Relaxed structures from a DFT study of these cases:
- N on O's site with added F near the interface of amorphous Al2O3 on amorphous InGaZnO4
- N on O's site near the interface of amorphous Al2O3 on amorphous InGaZnO4

They can include metastable forms and reference structures, such as a clean host or a free molecule. Learned potentials proposed many of the starting structures, and made any amorphous part.

A periodic cell (Al52FGa20In20NO157Zn20, charge +3, net moment 1 μB), relaxed in r2SCAN:
271
Lattice="11 0 0 0 11 0 0 0 25.6374" pbc="T T T"
Ga 8.286 3.757 0.308
O 7.558 9.486 0.251
O 0.259 9.924 0.271
In 2.58 3.965 0.495
O 5.677 7.194 0.647
Zn 6.938 0.263 0.687
Zn 3.538 0.534 0.679
Ga 5.694 5.316 1.066
O 8.962 5.334 1.091
In 3.567 7.518 1.099
In 9.394 9.092 1.062
O 5.86 3.254 1.177
In 10.934 6.155 1.161
O 1.382 7.722 1.164
O 3.841 5.384 1.373
O 3.108 2.212 1.645
O 9.086 2.666 1.604
Zn 10.985 2.921 1.636
O 3.317 9.834 1.637
O 0.427 0.997 1.761
Zn 1.443 9.641 1.857
O 0.913 4.503 2.2
O 5.809 0.296 2.381
O 8.767 10.625 2.469
Ga 5.741 2.134 2.557
O 9.612 7.562 2.571
O 6.396 5.6 2.867
Zn 8.439 5.829 2.927
Ga 10.34 0.343 3.06
O 4.29 7.728 3.115
Ga 2.823 2.042 3.428
Zn 8.803 2.916 3.475
O 0.355 9.759 3.509
In 4.263 9.912 3.508
O 7.109 2.142 3.815
O 1.009 6.76 3.787
O 4.566 2.737 3.892
Zn 4.94 4.747 3.907
Ga 1.309 4.913 3.973
Ga 10.687 8.025 4.011
In 7.347 10.945 4.102
O 2.932 0.418 4.239
O 9.342 4.566 4.254
Zn 2.84 7.17 4.267
In 6.039 7.361 4.282
O 1.642 3.038 4.379
O 10.068 1.494 4.478
O 5.993 9.429 4.54
O 3.182 5.239 4.584
O 7.919 6.938 5.042
Zn 1.576 10.238 4.987
O 2.923 8.876 5.152
Ga 5.745 2.474 5.439
O 6.143 4.294 5.513
O 8.684 10.058 5.51
Zn 0.071 2.973 5.61
O 10.649 8.198 5.84
O 6.641 0.973 5.94
O 0.804 4.891 5.901
In 8.261 5.013 5.94
O 5.097 6.884 6.146
In 2.756 4.01 6.305
In 9.731 0.56 6.426
O 4.159 2.349 6.588
In 8.626 8.248 6.626
Zn 0.257 6.524 6.691
O 0.805 10.788 6.701
In 3.856 8.302 6.921
Zn 2.706 0.905 7.022
O 9.72 2.63 7.041
O 1.491 2.507 7.147
Zn 5.683 5.398 7.268
O 4.208 10.397 7.331
O 9.382 6.309 7.383
O 1.724 7.644 7.578
In 6.361 10.798 7.57
Ga 0.761 9.25 7.74
O 7.402 4.424 7.786
O 7.044 8.844 7.937
O 3.969 4.551 7.985
O 8.417 0.426 8.112
In 8.044 2.544 8.485
Ga 4.383 2.59 8.491
O 10.102 9.078 8.597
O 6.048 1.763 8.654
In 0.217 3.04 8.726
Zn 8.545 5.5 8.992
O 3.241 1.125 9.086
O 4.117 8.312 9.054
Ga 3.828 10.226 9.211
O 5.848 6.069 9.312
O 1.887 9.751 9.258
Zn 2.175 7.658 9.536
O 9.413 3.803 9.632
O 10.851 1.236 9.743
Ga 4.296 5.202 9.75
In 6.206 8.082 9.696
O 1.664 3.93 9.937
In 9.315 10.893 9.917
Zn 1.542 0.452 10.091
Ga 10.032 7.957 10.1
O 5.534 10.307 10.106
O 4.426 3.382 10.243
O 8.412 7.042 10.216
O 0.505 6.953 10.399
Zn 6.099 1.24 10.556
O 8.035 1.471 10.601
O 3.192 6.375 10.719
Ga 2.811 2.926 11.089
O 9.779 9.403 11.297
In 9.304 2.767 11.606
In 1.162 5.31 11.556
O 2.118 1.344 11.678
O 3.253 9.399 11.84
Ga 3.914 7.619 11.906
O 5.33 5.252 12.002
Zn 8.271 6.307 12.011
O 5.729 8.108 11.977
O 5.168 1.247 12.224
Zn 4.965 10.315 12.222
O 10.967 3.685 12.259
O 2.785 4.193 12.399
O 8.208 4.47 12.426
N 6.199 5.875 12.438
O 10.094 1.119 12.882
Ga 0.943 1.26 13.085
Ga 9.813 9.052 13.121
O 8.326 7.84 13.205
O 0.511 8.291 13.436
Ga 2.219 9.159 13.4
O 3.168 7.321 13.507
O 0.626 5.617 13.634
Ga 5.933 1.868 13.702
Ga 6.621 8.356 13.732
O 7.685 2.28 13.936
F 5.497 3.696 13.92
Al 0.146 3.987 14.042
Zn 3.574 4.341 14.014
O 6.193 10.147 13.971
O 1.508 10.777 14.001
Al 8.01 4.042 14.11
O 1.149 2.569 14.324
Al 0.625 6.986 14.661
O 9.496 9.949 14.656
In 9.292 1.054 14.868
O 9.571 3.784 14.865
O 7.447 5.485 15.004
O 3.125 9.224 15.107
O 5.73 7.564 15.211
Al 3.613 7.493 15.337
O 5.277 1.4 15.377
O 4.093 5.688 15.386
O 10.174 7.2 15.617
Al 6.148 10.855 15.635
Al 1.993 10.435 15.749
O 3.122 3.454 15.801
Al 5.814 5.707 15.835
O 1.943 6.782 15.777
Al 1.393 2.498 16.118
O 0.71 4.26 16.136
Al 8.6 6.475 16.097
Al 9.841 8.95 16.112
O 7.771 0.28 16.206
Al 2.373 5.093 16.239
O 2.317 1.031 16.337
O 8.172 8.241 16.349
O 10.578 1.867 16.442
O 0.489 9.639 16.398
Al 4.608 2.709 16.467
Al 9.861 3.559 16.714
O 5.783 4.056 16.681
O 5.507 9.706 16.774
Al 6.518 8.212 16.955
O 8.098 2.748 17.214
O 8.921 5.095 17.172
O 6.684 6.371 17.328
O 3.955 7.633 17.316
Al 7.295 4.255 17.612
O 2.729 10.142 17.673
Al 7.869 1.1 17.785
Al 4.192 9.284 17.88
O 4.292 1.956 17.985
O 2.538 5.203 17.964
O 1.543 2.584 18.083
Al 0.983 9.559 18.121
Al 2.632 1.047 18.201
Al 2.758 6.878 18.427
O 10.305 3.479 18.528
O 1.379 7.928 18.602
O 10.18 9.068 18.554
O 6.455 0.495 18.65
O 9.324 0.77 18.731
Al 10.88 1.768 18.702
Al 1.15 4.286 18.73
O 6.736 8.473 18.719
O 0.886 0.202 18.838
O 0.099 5.72 18.888
Al 7.198 6.759 19.161
O 7.46 4.708 19.312
Al 9.442 5.022 19.251
O 8.934 6.809 19.318
Al 10.69 7.409 19.296
Al 5.114 1.48 19.524
O 4.546 9.315 19.651
Al 9.467 10.271 19.669
Al 6.37 9.937 19.827
O 3.341 0.844 19.914
O 3.463 6.731 20.027
O 5.945 6.358 20.347
O 1.861 4.239 20.41
O 0.447 1.909 20.468
O 5.996 2.776 20.473
O 7.985 10.161 20.525
Al 0.971 0.187 20.744
Al 6.142 4.596 20.809
Al 4.857 7.735 20.801
O 2.038 9.737 20.848
O 5.572 0.321 20.909
O 9.765 4.7 20.971
O 0.098 7.451 21.021
Al 3.742 10.411 20.997
Al 2.946 5.461 21.131
O 10.437 10.364 21.092
Al 1.283 2.98 21.532
O 6.217 8.751 21.471
O 4.38 4.546 21.655
Al 6.608 1.639 21.844
Al 1.647 8.17 21.799
Al 0.055 5.772 21.859
O 3.616 8.31 22.026
O 1.827 6.294 22.21
Al 7.591 9.608 22.163
O 8.266 2.337 22.27
O 7.181 4.851 22.309
Al 8.861 4.188 22.418
O 0.993 0.471 22.547
O 2.684 2.448 22.533
O 0.43 3.982 22.669
O 3.86 10.935 22.787
Al 4.143 3.348 22.936
Al 10.597 10.243 22.891
O 6.995 0.098 23.032
O 9.062 9.078 23.012
O 5.604 2.37 23.147
O 9.777 5.933 23.124
Al 2.46 0.846 23.331
O 0.76 8.865 23.296
O 5.018 6.471 23.554
Al 6.567 5.776 23.702
Al 4.137 7.941 23.656
Al 9.272 7.461 23.785
Al 5.348 10.852 23.765
Al 8.701 1.718 23.891
O 10 0.534 24.209
O 9.308 3.539 24.227
O 7.569 7.177 24.205
O 5.356 9.145 24.268
Al 0.09 3.948 24.36
O 4.068 3.494 24.699
O 2.824 8.062 24.795
O 2.133 0.524 24.988
Al 5.715 2.655 25.032
Al 1.039 8.408 25.033
O 6.685 4.624 25.092
O 7.497 1.959 25.197
O 0.998 5.162 25.234
Al 6.55 8.236 25.211
O 5.194 0.822 25.263
O 10.262 7.671 25.252
O 0.593 2.589 25.363
Al 0.434 0.755 25.519

A periodic cell (Al52FGa20In20NO157Zn20, charge +3, net moment 1 μB), relaxed in r2SCAN:
271
Lattice="11 0 0 0 11 0 0 0 25.6374" pbc="T T T"
Ga 8.261 3.749 0.122
O 7.58 9.478 0.202
O 0.279 9.902 0.221
In 2.594 3.973 0.496
O 5.708 7.195 0.649
Zn 3.533 0.55 0.71
Zn 6.866 0.165 0.767
In 9.412 9.093 1.044
Ga 5.687 5.311 1.094
In 3.601 7.545 1.084
O 1.417 7.727 1.138
O 5.811 3.234 1.168
O 8.992 5.225 1.18
In 0.011 6.151 1.226
O 3.839 5.41 1.326
Zn 0.093 2.884 1.614
O 9.141 3.022 1.626
O 3.322 9.83 1.629
O 0.27 0.971 1.69
O 3.016 2.21 1.66
Zn 1.448 9.64 1.836
O 0.952 4.477 2.192
O 5.74 0.29 2.385
O 8.726 10.628 2.416
O 9.609 7.528 2.524
Ga 5.787 2.133 2.573
O 6.389 5.572 2.871
Zn 8.412 5.861 3.046
Ga 10.306 0.287 3.082
O 4.29 7.715 3.101
Ga 2.833 2.047 3.469
O 0.342 9.726 3.469
In 4.22 9.895 3.538
Zn 8.862 2.917 3.575
O 7.208 2.064 3.729
O 0.989 6.71 3.671
O 4.593 2.701 3.891
Zn 4.968 4.723 3.978
Ga 1.316 4.878 3.994
Ga 10.683 7.98 3.983
In 7.327 10.924 4.12
O 2.864 0.39 4.218
Zn 2.819 7.126 4.209
O 9.36 4.591 4.293
In 6.001 7.345 4.322
O 10.083 1.486 4.45
O 1.601 3.021 4.375
O 5.974 9.41 4.521
O 3.182 5.211 4.572
O 7.909 6.91 5
Zn 1.526 10.194 5.022
O 2.869 8.823 5.105
O 8.734 10.063 5.442
Ga 5.664 2.459 5.525
O 6.17 4.244 5.517
Zn 0.102 2.983 5.669
O 10.625 8.143 5.783
O 6.584 0.952 5.914
O 0.831 4.94 5.915
In 8.254 4.999 5.992
O 5.039 6.825 6.148
In 9.708 0.576 6.435
In 2.766 4.109 6.415
O 4.094 2.374 6.576
In 8.629 8.262 6.602
O 0.753 10.774 6.708
Zn 0.239 6.545 6.763
In 3.786 8.261 6.903
Zn 2.689 0.96 6.994
O 9.67 2.656 6.987
O 1.46 2.559 7.168
O 4.121 10.401 7.203
Zn 5.622 5.401 7.39
O 9.351 6.327 7.403
O 1.683 7.68 7.63
In 6.303 10.84 7.614
O 7.376 4.442 7.813
O 7.005 8.853 7.82
Ga 0.741 9.291 7.849
O 8.394 0.422 8.102
O 3.978 4.523 8.076
In 8.05 2.556 8.481
O 6.021 1.87 8.608
Ga 4.346 2.707 8.553
O 10.059 9.05 8.628
In 0.236 3.095 8.775
O 3.245 1.179 9.03
Zn 8.478 5.535 9.037
O 4.113 8.34 9.001
Ga 3.769 10.252 9.062
O 5.903 6.117 9.303
O 1.879 9.824 9.271
O 9.424 3.835 9.595
Zn 2.217 7.656 9.633
In 6.216 8.154 9.627
O 10.84 1.236 9.675
O 5.536 10.395 9.835
In 9.312 10.893 9.938
O 1.653 3.927 10.035
Zn 1.571 0.567 10.063
Ga 9.951 7.899 10.152
Ga 4.655 5.249 10.319
O 8.282 7.061 10.259
O 4.5 3.381 10.404
O 0.472 6.959 10.437
Zn 6.072 1.349 10.522
O 8.019 1.496 10.54
O 3.183 6.365 10.749
Ga 2.822 3.029 11.217
O 9.75 9.379 11.302
In 9.32 2.783 11.549
O 2.186 1.378 11.672
In 1.15 5.356 11.657
O 3.119 9.169 11.73
Zn 4.672 10.283 11.821
Zn 7.521 6.204 11.962
Ga 4.151 7.446 11.978
O 5.728 8.553 11.989
O 5.093 1.091 12.14
O 5.421 5.885 12.059
O 10.971 3.675 12.27
O 8.066 4.378 12.302
O 2.771 4.239 12.586
O 10.128 1.062 12.734
Ga 0.952 1.224 13.016
O 8.179 7.828 13.145
Ga 9.74 8.939 13.097
Ga 2.184 9.031 13.339
Zn 4.265 4.968 13.44
O 3.219 7.281 13.523
O 0.445 8.231 13.549
Ga 5.985 1.304 13.666
O 7.691 1.925 13.699
O 0.399 5.612 13.728
Ga 6.598 8.599 13.713
F 5.823 3.579 13.837
Al 7.727 3.696 13.867
O 1.548 10.722 13.895
Al 0.023 3.931 14.065
O 6.317 10.37 14.184
O 0.974 2.452 14.348
O 9.499 9.949 14.588
In 9.371 1.067 14.773
O 9.368 3.518 14.8
N 7.327 5.36 14.839
Al 0.526 6.944 14.801
O 8.298 6.101 14.964
O 3.096 9.194 15.097
O 5.826 7.659 15.235
O 4.156 5.692 15.317
Al 3.59 7.492 15.32
O 5.38 1.458 15.443
Al 1.999 10.464 15.633
O 1.973 6.722 15.748
O 3.09 3.408 15.806
Al 5.771 5.825 15.95
Al 6.259 10.973 15.869
O 10.334 7.355 16.033
Al 1.434 2.477 16.086
O 0.632 4.217 16.068
Al 2.415 5.015 16.085
Al 9.895 9.128 16.11
O 7.928 0.298 16.296
O 2.361 1.003 16.313
Al 4.604 2.765 16.415
O 0.515 9.807 16.416
O 10.595 1.808 16.535
O 8.281 8.486 16.58
Al 9.842 3.481 16.663
O 5.788 4.151 16.733
Al 8.869 6.779 16.887
Al 6.583 8.311 16.941
O 5.531 9.755 16.855
O 8.925 5.004 17.141
O 8.088 2.727 17.314
O 6.822 6.462 17.3
O 4.027 7.607 17.288
Al 7.308 4.222 17.639
O 2.8 10.158 17.727
Al 7.966 1.089 17.862
O 2.557 5.173 17.852
Al 4.221 9.258 17.909
O 4.351 1.98 17.956
O 1.595 2.57 18.067
Al 1.07 9.608 18.11
Al 2.698 1.048 18.169
Al 2.803 6.826 18.343
O 10.357 3.472 18.512
O 1.471 7.935 18.521
Al 10.939 1.754 18.645
O 10.307 9.105 18.624
O 6.505 0.489 18.666
Al 1.208 4.264 18.666
O 9.381 0.78 18.834
O 8.985 6.842 18.838
O 6.699 8.461 18.765
O 0.953 0.222 18.868
O 0.156 5.717 18.87
Al 7.189 6.762 19.149
Al 9.51 4.974 19.165
Al 10.833 7.436 19.205
O 7.475 4.803 19.308
Al 5.153 1.502 19.489
O 4.57 9.341 19.693
Al 9.527 10.26 19.705
Al 6.397 9.955 19.848
O 3.426 0.867 19.906
O 3.517 6.714 19.959
O 6.018 2.84 20.423
O 1.904 4.24 20.365
O 5.995 6.405 20.399
O 0.47 1.923 20.471
O 8.029 10.08 20.524
Al 0.971 0.212 20.761
Al 6.154 4.639 20.823
Al 4.868 7.767 20.796
O 5.673 0.38 20.938
O 9.712 4.79 20.914
O 0.094 7.474 20.948
O 2.048 9.757 20.851
Al 3.738 10.435 20.985
Al 2.968 5.473 21.082
O 10.453 10.38 21.14
Al 1.3 3.01 21.503
O 6.204 8.799 21.532
O 4.398 4.565 21.657
Al 6.611 1.739 21.776
Al 0.049 5.806 21.797
Al 1.652 8.175 21.775
O 3.607 8.285 22.01
O 1.823 6.301 22.138
Al 7.63 9.594 22.173
O 8.269 2.328 22.264
O 7.197 4.838 22.314
Al 8.899 4.188 22.415
O 2.683 2.468 22.529
O 1.019 0.452 22.579
O 0.387 4.002 22.611
O 3.889 10.953 22.771
Al 4.148 3.356 22.928
Al 10.628 10.217 22.907
O 9.083 9.059 23.023
O 7.125 0.125 23.113
O 5.61 2.356 23.133
O 9.808 5.994 23.06
Al 2.483 0.863 23.343
O 0.763 8.816 23.283
O 5.047 6.49 23.55
Al 4.157 7.954 23.637
Al 6.582 5.776 23.697
Al 5.381 10.869 23.745
Al 8.484 1.393 23.789
Al 9.3 7.46 23.797
O 9.956 0.47 24.181
O 9.303 3.693 24.194
O 7.6 7.152 24.219
O 5.385 9.159 24.245
Al 0.082 3.955 24.327
O 4.067 3.473 24.689
O 2.849 8.07 24.775
O 2.144 0.54 24.997
Al 5.692 2.631 25.049
Al 1.061 8.378 25.023
O 6.668 4.635 25.096
O 7.52 1.966 25.203
O 1.001 5.146 25.232
Al 6.562 8.222 25.191
O 5.208 0.809 25.258
O 0.543 2.565 25.303
O 10.27 7.626 25.28
Al 0.407 0.74 25.467

A periodic cell (Al52FGa20In20NO157Zn20, charge +3, net moment 1 μB), relaxed in r2SCAN:
271
Lattice="11 0 0 0 11 0 0 0 25.6374" pbc="T T T"
Ga 8.224 3.748 0.17
O 7.588 9.476 0.221
O 0.305 9.912 0.219
In 2.603 3.98 0.474
O 5.719 7.175 0.615
Zn 6.899 0.194 0.719
Zn 3.562 0.568 0.715
In 9.431 9.109 1.04
O 5.877 3.251 1.148
Ga 5.695 5.311 1.079
In 3.616 7.548 1.063
O 1.437 7.737 1.135
O 9 5.219 1.156
In 0.021 6.168 1.236
O 3.848 5.41 1.325
Zn 0.115 2.896 1.629
O 9.159 3.012 1.632
O 3.357 9.828 1.598
O 0.315 0.984 1.697
O 3.065 2.241 1.652
Zn 1.482 9.657 1.827
O 0.953 4.497 2.208
O 5.781 0.309 2.361
O 8.772 10.637 2.422
O 9.642 7.529 2.524
Ga 5.82 2.148 2.56
O 6.412 5.585 2.853
Zn 8.429 5.877 3.031
Ga 10.35 0.294 3.086
O 4.318 7.727 3.082
Ga 2.867 2.068 3.456
O 0.389 9.738 3.471
In 4.265 9.911 3.501
Zn 8.893 2.925 3.585
O 7.234 2.079 3.728
O 1.042 6.742 3.681
O 4.627 2.717 3.88
Zn 4.992 4.739 3.966
Ga 1.355 4.907 3.992
Ga 10.723 7.997 3.975
In 7.361 10.942 4.112
O 2.896 0.397 4.161
Zn 2.867 7.159 4.235
O 9.376 4.611 4.279
In 6.024 7.363 4.305
O 10.127 1.503 4.45
O 1.654 3.047 4.378
O 6.008 9.428 4.504
O 3.217 5.238 4.575
O 7.933 6.938 4.981
Zn 1.587 10.218 5.018
O 2.946 8.864 5.111
O 8.775 10.088 5.431
Ga 5.691 2.472 5.515
O 6.192 4.26 5.5
Zn 0.138 2.991 5.653
O 10.653 8.162 5.772
O 6.604 0.961 5.911
O 0.853 4.952 5.91
In 8.267 5.035 5.968
O 5.081 6.869 6.149
In 9.76 0.581 6.437
In 2.787 4.108 6.399
O 4.122 2.375 6.574
In 8.658 8.288 6.583
Zn 0.273 6.571 6.743
O 0.813 10.79 6.712
In 3.866 8.332 6.915
O 9.711 2.66 6.983
Zn 2.72 0.969 7.059
O 1.487 2.551 7.153
O 4.143 10.447 7.287
Zn 5.64 5.438 7.386
O 9.379 6.354 7.385
O 1.744 7.722 7.591
In 6.324 10.871 7.631
O 7.395 4.468 7.783
O 7.039 8.882 7.813
Ga 0.803 9.323 7.861
O 4.002 4.55 8.042
O 8.417 0.449 8.088
In 8.061 2.577 8.437
Ga 4.385 2.747 8.529
O 6.051 1.898 8.596
O 10.098 9.087 8.587
In 0.244 3.074 8.756
Zn 8.496 5.556 9.004
O 4.184 8.377 9.03
O 3.287 1.221 9.107
Ga 3.846 10.283 9.183
O 5.936 6.134 9.301
O 1.935 9.814 9.323
O 10.872 1.207 9.638
O 9.42 3.842 9.56
Zn 2.277 7.654 9.55
In 6.285 8.178 9.633
O 1.751 3.886 9.923
O 5.621 10.451 9.883
In 9.312 10.914 9.918
Zn 1.588 0.555 10.092
Ga 9.983 7.912 10.079
O 8.319 7.08 10.226
O 0.503 6.957 10.302
O 4.575 3.405 10.373
Ga 4.709 5.278 10.355
Zn 6.067 1.387 10.527
O 8.027 1.506 10.551
O 3.223 6.439 10.747
Ga 2.894 2.973 11.141
O 9.757 9.379 11.256
In 9.241 2.864 11.527
In 1.271 5.362 11.456
O 2.176 1.381 11.703
Zn 7.505 6.237 11.92
O 5.917 8.494 11.922
O 3.386 9.339 11.855
O 5.435 5.919 12.048
Ga 4.235 7.542 11.958
O 10.982 3.726 12.051
O 5.218 1.247 12.242
Zn 5.064 10.341 12.18
O 8.091 4.457 12.348
O 2.822 4.226 12.458
O 10.1 1.213 12.783
Ga 9.82 8.879 13.025
Ga 0.948 1.295 13.054
O 8.32 7.688 13.195
O 0.602 8.264 13.335
Ga 2.271 9.189 13.309
Zn 4.097 5.163 13.436
O 3.348 7.262 13.532
O 0.681 5.594 13.558
Ga 5.898 1.935 13.741
Ga 6.738 8.48 13.698
Al 0.092 3.99 13.782
F 5.637 3.788 13.864
O 7.673 2.283 14.011
Al 7.971 4.06 14.036
O 6.321 10.225 14.025
O 1.46 10.772 13.952
O 1.056 2.631 14.293
O 9.486 9.917 14.48
Al 0.724 6.961 14.557
In 9.302 1.038 14.736
O 9.603 3.936 14.766
O 7.468 5.526 14.964
O 3.044 9.204 15.09
O 5.798 7.66 15.197
O 5.237 1.329 15.393
O 4.191 5.677 15.401
Al 3.613 7.506 15.356
O 10.256 7.27 15.458
Al 5.895 5.905 15.743
O 1.988 6.698 15.718
Al 1.915 10.424 15.697
Al 6.239 10.874 15.661
O 3.02 3.362 15.863
Al 8.737 6.492 15.9
Al 9.833 8.984 15.942
Al 1.329 2.495 16.082
O 7.881 0.274 16.187
O 2.413 1.035 16.164
Al 2.493 5.013 16.169
O 10.544 1.869 16.306
O 8.233 8.213 16.316
Al 3.947 2 16.425
O 0.724 4.236 16.437
O 0.399 9.714 16.399
Al 9.933 3.599 16.634
N 5.896 4.083 16.604
O 5.531 9.745 16.797
Al 6.578 8.257 16.954
O 8.143 2.846 17.127
O 9.044 5.2 17.076
O 5.077 3.518 17.332
O 6.668 6.38 17.343
O 3.929 7.696 17.274
Al 7.517 4.419 17.577
Al 8 1.182 17.701
O 2.621 10.157 17.69
Al 4.146 9.351 17.837
O 2.62 5.208 17.916
O 4.126 1.437 18.131
O 1.511 2.436 18.128
Al 0.883 9.529 18.13
Al 2.752 6.883 18.372
Al 2.459 0.885 18.536
O 10.274 3.473 18.518
Al 1.161 4.284 18.534
O 1.339 7.889 18.527
O 6.604 0.562 18.562
O 6.788 8.502 18.714
O 10.168 9.059 18.667
O 9.338 0.832 18.763
O 0.763 0.15 18.893
Al 10.855 1.806 18.859
O 0.139 5.699 18.934
Al 7.243 6.79 19.152
O 7.534 4.725 19.29
Al 9.51 5.007 19.312
O 8.962 6.78 19.348
Al 10.688 7.393 19.312
Al 5.367 1.508 19.406
O 4.531 9.358 19.605
Al 9.498 10.328 19.709
Al 6.378 9.955 19.811
O 3.49 6.751 19.972
O 2.844 0.696 20.29
O 1.897 4.193 20.304
O 5.978 6.366 20.315
O 6.061 2.814 20.415
O 7.983 10.233 20.522
O 0.379 1.889 20.583
Al 4.881 7.739 20.741
Al 1.051 0.155 20.811
O 5.541 0.389 20.797
Al 6.164 4.617 20.776
O 1.905 9.52 20.836
O 9.781 4.639 21.009
Al 2.962 5.431 21.017
O 0.026 7.368 21.053
Al 3.595 10.22 21.076
O 10.427 10.414 21.154
O 6.241 8.776 21.406
Al 1.339 2.992 21.487
O 4.399 4.537 21.596
Al 6.595 1.634 21.817
Al 1.542 8.069 21.801
Al 0.072 5.705 21.867
O 3.697 8.386 21.976
O 1.875 6.267 22.14
Al 7.614 9.613 22.135
O 8.249 2.32 22.254
O 7.189 4.851 22.282
Al 8.837 4.142 22.41
O 2.698 2.456 22.547
O 1.063 0.338 22.627
O 0.528 4.004 22.661
O 3.889 10.904 22.802
Al 4.151 3.37 22.911
Al 10.607 10.207 22.91
O 6.981 0.104 22.993
O 9.05 9.061 23.021
O 5.614 2.386 23.121
O 9.825 5.889 23.166
Al 2.512 0.858 23.344
O 0.692 8.745 23.306
O 5.033 6.476 23.482
Al 4.166 7.953 23.609
Al 6.575 5.788 23.664
Al 9.322 7.443 23.779
Al 5.363 10.826 23.765
Al 8.699 1.673 23.855
O 9.995 0.513 24.199
O 9.316 3.522 24.18
O 7.607 7.148 24.19
Al 0.101 3.979 24.334
O 5.401 9.123 24.251
O 4.088 3.503 24.68
O 2.851 8.061 24.744
O 2.178 0.58 25.012
Al 5.7 2.631 25.013
Al 1.063 8.371 25.03
O 6.692 4.642 25.057
O 5.22 0.815 25.249
O 7.533 1.963 25.204
O 1.001 5.173 25.249
Al 6.595 8.216 25.187
O 0.571 2.595 25.324
O 10.256 7.63 25.297
Al 0.449 0.754 25.471
